Relaxed structures from a DFT study of atomic O adsorbed on Mo(110) precovered with 6.8 O per nm²

They can include metastable forms and reference structures, such as a clean host or a free molecule. Learned potentials proposed many of the starting structures, and made any amorphous part.

A slab (Mo100O13), relaxed in rev-vdW-DF2 with the first 50 atoms held:
113
Lattice="13.6343 0 0 -4.5448 12.8545 0 0 0 20" pbc="T T F"
Mo 0 0 6
Mo 2.727 0 6
Mo 5.454 0 6
Mo 8.181 0 6
Mo 10.907 0 6
Mo -0.909 2.571 6
Mo 1.818 2.571 6
Mo 4.545 2.571 6
Mo 7.272 2.571 6
Mo 9.998 2.571 6
Mo -1.818 5.142 6
Mo 0.909 5.142 6
Mo 3.636 5.142 6
Mo 6.363 5.142 6
Mo 9.089 5.142 6
Mo -2.727 7.713 6
Mo 0 7.713 6
Mo 2.727 7.713 6
Mo 5.454 7.713 6
Mo 8.181 7.713 6
Mo -3.636 10.284 6
Mo -0.909 10.284 6
Mo 1.818 10.284 6
Mo 4.545 10.284 6
Mo 7.272 10.284 6
Mo 0.909 1.286 8.226
Mo 3.636 1.286 8.226
Mo 6.363 1.286 8.226
Mo 9.089 1.286 8.226
Mo 11.816 1.286 8.226
Mo 0 3.856 8.226
Mo 2.727 3.856 8.226
Mo 5.454 3.856 8.226
Mo 8.181 3.856 8.226
Mo 10.907 3.856 8.226
Mo -0.909 6.427 8.226
Mo 1.818 6.427 8.226
Mo 4.545 6.427 8.226
Mo 7.272 6.427 8.226
Mo 9.999 6.427 8.226
Mo -1.818 8.998 8.226
Mo 0.909 8.998 8.226
Mo 3.636 8.998 8.226
Mo 6.363 8.998 8.226
Mo 9.089 8.998 8.226
Mo -2.727 11.569 8.226
Mo 0 11.569 8.226
Mo 2.727 11.569 8.226
Mo 5.454 11.569 8.226
Mo 8.181 11.569 8.226
Mo 10.894 0.018 10.448
Mo 1.835 2.556 10.441
Mo 4.583 2.569 10.431
Mo 9.977 2.595 10.442
Mo 9.105 5.121 10.429
Mo 3.593 5.154 10.435
Mo 6.337 5.156 10.442
Mo 8.184 7.678 10.432
Mo -0.927 10.293 10.401
Mo 7.296 10.272 10.437
Mo 0.003 0 10.503
Mo 2.741 0.005 10.476
Mo 8.178 -0.001 10.497
Mo 7.282 2.566 10.491
Mo 12.702 2.583 10.455
Mo -1.808 5.145 10.477
Mo 0.905 5.135 10.472
Mo -2.727 7.709 10.477
Mo 0.008 7.718 10.473
Mo 2.725 7.723 10.474
Mo 5.436 7.729 10.489
Mo 1.815 10.276 10.466
Mo 4.574 10.293 10.474
Mo 9.997 10.268 10.484
Mo 0.913 12.848 10.477
Mo 11.781 1.292 12.567
Mo 2.768 3.826 12.563
Mo 5.38 3.915 12.572
Mo 8.119 3.887 12.645
Mo 7.361 6.406 12.585
Mo 9.916 6.47 12.619
Mo 0.821 9.028 12.564
Mo 0.86 1.3 12.676
Mo 3.548 1.305 12.661
Mo 0.049 3.841 12.652
Mo -0.969 6.43 12.657
Mo 4.614 6.397 12.655
Mo 6.453 8.95 12.665
Mo -1.738 8.998 12.669
Mo 9.066 9.075 12.684
Mo -2.589 11.495 12.682
Mo 0.046 11.52 12.664
Mo 5.517 11.49 12.665
Mo 2.737 11.598 12.659
Mo 8.162 11.586 12.681
Mo 9.17 1.227 12.772
Mo 6.234 1.339 12.768
Mo 10.893 3.832 12.764
Mo 1.851 6.45 12.778
Mo 3.573 9.101 12.781
O 2.245 0.34 13.845
O 13.049 0.397 13.819
O 9.452 2.918 13.847
O 6.665 2.986 13.825
O -1.312 4.789 13.826
O 1.495 4.758 13.818
O 5.99 7.279 13.816
O -2.377 7.459 13.817
O 2.159 8.133 13.842
O 5.074 9.857 13.849
O 9.549 10.629 13.853
O 1.348 12.521 13.856
O 4.175 12.456 13.853

A slab (Mo100O13), relaxed in rev-vdW-DF2 with the first 50 atoms held:
113
Lattice="13.6343 0 0 -4.5448 12.8545 0 0 0 20" pbc="T T F"
Mo 0 0 6
Mo 2.727 0 6
Mo 5.454 0 6
Mo 8.181 0 6
Mo 10.907 0 6
Mo -0.909 2.571 6
Mo 1.818 2.571 6
Mo 4.545 2.571 6
Mo 7.272 2.571 6
Mo 9.998 2.571 6
Mo -1.818 5.142 6
Mo 0.909 5.142 6
Mo 3.636 5.142 6
Mo 6.363 5.142 6
Mo 9.089 5.142 6
Mo -2.727 7.713 6
Mo 0 7.713 6
Mo 2.727 7.713 6
Mo 5.454 7.713 6
Mo 8.181 7.713 6
Mo -3.636 10.284 6
Mo -0.909 10.284 6
Mo 1.818 10.284 6
Mo 4.545 10.284 6
Mo 7.272 10.284 6
Mo 0.909 1.286 8.226
Mo 3.636 1.286 8.226
Mo 6.363 1.286 8.226
Mo 9.089 1.286 8.226
Mo 11.816 1.286 8.226
Mo 0 3.856 8.226
Mo 2.727 3.856 8.226
Mo 5.454 3.856 8.226
Mo 8.181 3.856 8.226
Mo 10.907 3.856 8.226
Mo -0.909 6.427 8.226
Mo 1.818 6.427 8.226
Mo 4.545 6.427 8.226
Mo 7.272 6.427 8.226
Mo 9.999 6.427 8.226
Mo -1.818 8.998 8.226
Mo 0.909 8.998 8.226
Mo 3.636 8.998 8.226
Mo 6.363 8.998 8.226
Mo 9.089 8.998 8.226
Mo -2.727 11.569 8.226
Mo 0 11.569 8.226
Mo 2.727 11.569 8.226
Mo 5.454 11.569 8.226
Mo 8.181 11.569 8.226
Mo 1.839 2.561 10.436
Mo 4.583 2.573 10.432
Mo 9.976 2.596 10.443
Mo 12.702 2.586 10.447
Mo 9.106 5.13 10.435
Mo 3.592 5.157 10.437
Mo 6.341 5.163 10.444
Mo 8.177 7.702 10.442
Mo -0.945 10.29 10.415
Mo 7.275 10.277 10.421
Mo 0.008 0.006 10.493
Mo 2.731 0.011 10.475
Mo 8.175 0.001 10.495
Mo 10.897 0.013 10.45
Mo 7.283 2.568 10.493
Mo -1.806 5.144 10.478
Mo 0.912 5.133 10.464
Mo -2.721 7.709 10.485
Mo 0.014 7.717 10.466
Mo 2.725 7.725 10.477
Mo 5.429 7.728 10.489
Mo -3.636 10.282 10.482
Mo 1.808 10.274 10.463
Mo 4.563 10.293 10.476
Mo 0.907 12.848 10.47
Mo 11.775 1.302 12.558
Mo 0.057 3.83 12.644
Mo 2.769 3.833 12.562
Mo 5.382 3.928 12.57
Mo 8.116 3.893 12.649
Mo -0.942 6.415 12.647
Mo 7.354 6.415 12.588
Mo 9.915 6.476 12.621
Mo 0.816 9.025 12.562
Mo 9.045 9.121 12.629
Mo 0.018 11.52 12.638
Mo 8.114 11.596 12.643
Mo 0.852 1.303 12.669
Mo 3.552 1.323 12.657
Mo 4.619 6.41 12.659
Mo -1.79 8.962 12.704
Mo 6.437 8.974 12.676
Mo 5.496 11.49 12.669
Mo 2.716 11.602 12.657
Mo 9.157 1.231 12.764
Mo 6.23 1.352 12.777
Mo 10.896 3.832 12.778
Mo 1.846 6.453 12.779
Mo 3.561 9.102 12.777
Mo -2.591 11.541 12.788
O 13.051 0.347 13.808
O 9.445 2.92 13.847
O 6.66 2.995 13.831
O -1.3 4.763 13.826
O 1.496 4.758 13.817
O -2.308 7.322 13.825
O 5.996 7.299 13.821
O 2.155 8.133 13.847
O 1.316 12.524 13.837
O 2.232 0.364 13.866
O 5.046 9.874 13.864
O -3.187 9.955 13.864
O 4.153 12.467 13.852

A slab (Mo100O13), relaxed in rev-vdW-DF2 with the first 50 atoms held:
113
Lattice="13.6343 0 0 -4.5448 12.8545 0 0 0 20" pbc="T T F"
Mo 0 0 6
Mo 2.727 0 6
Mo 5.454 0 6
Mo 8.181 0 6
Mo 10.907 0 6
Mo -0.909 2.571 6
Mo 1.818 2.571 6
Mo 4.545 2.571 6
Mo 7.272 2.571 6
Mo 9.998 2.571 6
Mo -1.818 5.142 6
Mo 0.909 5.142 6
Mo 3.636 5.142 6
Mo 6.363 5.142 6
Mo 9.089 5.142 6
Mo -2.727 7.713 6
Mo 0 7.713 6
Mo 2.727 7.713 6
Mo 5.454 7.713 6
Mo 8.181 7.713 6
Mo -3.636 10.284 6
Mo -0.909 10.284 6
Mo 1.818 10.284 6
Mo 4.545 10.284 6
Mo 7.272 10.284 6
Mo 0.909 1.286 8.226
Mo 3.636 1.286 8.226
Mo 6.363 1.286 8.226
Mo 9.089 1.286 8.226
Mo 11.816 1.286 8.226
Mo 0 3.856 8.226
Mo 2.727 3.856 8.226
Mo 5.454 3.856 8.226
Mo 8.181 3.856 8.226
Mo 10.907 3.856 8.226
Mo -0.909 6.427 8.226
Mo 1.818 6.427 8.226
Mo 4.545 6.427 8.226
Mo 7.272 6.427 8.226
Mo 9.999 6.427 8.226
Mo -1.818 8.998 8.226
Mo 0.909 8.998 8.226
Mo 3.636 8.998 8.226
Mo 6.363 8.998 8.226
Mo 9.089 8.998 8.226
Mo -2.727 11.569 8.226
Mo 0 11.569 8.226
Mo 2.727 11.569 8.226
Mo 5.454 11.569 8.226
Mo 8.181 11.569 8.226
Mo -0.872 2.571 10.436
Mo 4.521 2.6 10.448
Mo 10.018 2.568 10.447
Mo 0.904 5.142 10.438
Mo 3.652 5.123 10.43
Mo 11.785 5.16 10.44
Mo 2.721 7.69 10.442
Mo 1.831 10.274 10.424
Mo 7.257 10.286 10.425
Mo 2.713 0.011 10.483
Mo 5.426 0.009 10.471
Mo 8.184 0.006 10.506
Mo 10.92 0.007 10.475
Mo 1.833 2.563 10.486
Mo 7.244 2.585 10.456
Mo 6.365 5.145 10.482
Mo 9.066 5.146 10.467
Mo -0.003 7.716 10.463
Mo 5.444 7.709 10.477
Mo 8.164 7.721 10.451
Mo 10.892 7.724 10.481
Mo -0.904 10.293 10.464
Mo 4.534 10.273 10.479
Mo 9.983 10.292 10.479
Mo -4.536 12.851 10.483
Mo 6.336 1.319 12.577
Mo 10.95 3.825 12.57
Mo -0.07 3.896 12.57
Mo 1.896 6.42 12.582
Mo 4.463 6.484 12.615
Mo -1.882 8.976 12.647
Mo 0.915 8.977 12.646
Mo 9.005 9.045 12.629
Mo 0.046 11.476 12.592
Mo 8.159 11.587 12.643
Mo 9.027 1.294 12.678
Mo 11.717 1.336 12.677
Mo 2.671 3.899 12.657
Mo 8.224 3.864 12.655
Mo -0.849 6.404 12.675
Mo 7.235 6.471 12.674
Mo 9.962 6.455 12.709
Mo 6.44 9.022 12.687
Mo 3.612 9.094 12.657
Mo 5.552 11.503 12.683
Mo -2.697 11.563 12.744
Mo 2.675 11.585 12.692
Mo 3.706 1.24 12.758
Mo 0.807 1.318 12.758
Mo 5.444 3.856 12.768
O 10.416 0.344 13.849
O 7.577 0.396 13.828
O 4.01 2.926 13.849
O 1.221 2.971 13.822
O 9.681 4.748 13.821
O 6.865 4.825 13.827
O -2.194 7.316 13.838
O 0.587 7.361 13.82
O 5.791 7.484 13.819
O -3.216 9.89 13.836
O 4.057 10.631 13.859
O -4.165 12.534 13.857
O -1.205 12.451 13.856

A slab (Mo100O12), relaxed in rev-vdW-DF2 with the first 50 atoms held:
112
Lattice="13.6343 0 0 -4.5448 12.8545 0 0 0 20" pbc="T T F"
Mo 0 0 6
Mo 2.727 0 6
Mo 5.454 0 6
Mo 8.181 0 6
Mo 10.907 0 6
Mo -0.909 2.571 6
Mo 1.818 2.571 6
Mo 4.545 2.571 6
Mo 7.272 2.571 6
Mo 9.998 2.571 6
Mo -1.818 5.142 6
Mo 0.909 5.142 6
Mo 3.636 5.142 6
Mo 6.363 5.142 6
Mo 9.089 5.142 6
Mo -2.727 7.713 6
Mo 0 7.713 6
Mo 2.727 7.713 6
Mo 5.454 7.713 6
Mo 8.181 7.713 6
Mo -3.636 10.284 6
Mo -0.909 10.284 6
Mo 1.818 10.284 6
Mo 4.545 10.284 6
Mo 7.272 10.284 6
Mo 0.909 1.286 8.226
Mo 3.636 1.286 8.226
Mo 6.363 1.286 8.226
Mo 9.089 1.286 8.226
Mo 11.816 1.286 8.226
Mo 0 3.856 8.226
Mo 2.727 3.856 8.226
Mo 5.454 3.856 8.226
Mo 8.181 3.856 8.226
Mo 10.907 3.856 8.226
Mo -0.909 6.427 8.226
Mo 1.818 6.427 8.226
Mo 4.545 6.427 8.226
Mo 7.272 6.427 8.226
Mo 9.999 6.427 8.226
Mo -1.818 8.998 8.226
Mo 0.909 8.998 8.226
Mo 3.636 8.998 8.226
Mo 6.363 8.998 8.226
Mo 9.089 8.998 8.226
Mo -2.727 11.569 8.226
Mo 0 11.569 8.226
Mo 2.727 11.569 8.226
Mo 5.454 11.569 8.226
Mo 8.181 11.569 8.226
Mo 10.891 0.014 10.449
Mo 1.836 2.561 10.446
Mo 4.578 2.571 10.437
Mo 9.975 2.594 10.443
Mo 9.105 5.122 10.432
Mo 3.599 5.159 10.425
Mo 6.34 5.155 10.441
Mo 2.717 7.726 10.443
Mo 8.183 7.682 10.436
Mo -0.921 10.287 10.419
Mo 7.293 10.269 10.44
Mo 0.002 0.001 10.504
Mo 2.74 0.003 10.479
Mo 8.177 0.001 10.499
Mo 7.28 2.567 10.494
Mo 12.702 2.585 10.457
Mo -1.813 5.144 10.482
Mo 0.898 5.146 10.477
Mo 0 7.726 10.464
Mo 5.439 7.72 10.477
Mo 10.905 7.709 10.48
Mo 1.801 10.283 10.454
Mo 4.563 10.288 10.481
Mo 9.999 10.268 10.489
Mo 0.91 12.85 10.479
Mo 11.775 1.292 12.567
Mo 2.76 3.833 12.571
Mo 5.359 3.931 12.572
Mo 8.107 3.895 12.645
Mo 7.337 6.412 12.584
Mo 4.552 6.452 12.647
Mo 9.909 6.473 12.618
Mo 0.911 8.983 12.571
Mo 3.556 9.078 12.643
Mo 0.853 1.298 12.678
Mo 3.544 1.31 12.671
Mo 0.039 3.838 12.667
Mo -0.975 6.438 12.668
Mo 1.82 6.444 12.663
Mo -1.73 8.999 12.665
Mo 6.443 8.958 12.675
Mo 9.064 9.075 12.689
Mo -2.594 11.496 12.689
Mo 0.042 11.513 12.658
Mo 5.508 11.491 12.677
Mo 2.716 11.609 12.662
Mo 8.155 11.586 12.681
Mo 9.167 1.229 12.778
Mo 6.233 1.347 12.766
Mo 10.886 3.832 12.77
O 2.238 0.34 13.848
O 13.041 0.397 13.82
O 9.435 2.925 13.847
O 6.642 2.995 13.822
O -1.323 4.793 13.834
O 1.489 4.795 13.811
O 5.963 7.294 13.806
O -2.371 7.466 13.819
O 5.016 9.842 13.82
O 9.544 10.633 13.855
O 1.329 12.525 13.856
O 4.159 12.459 13.855
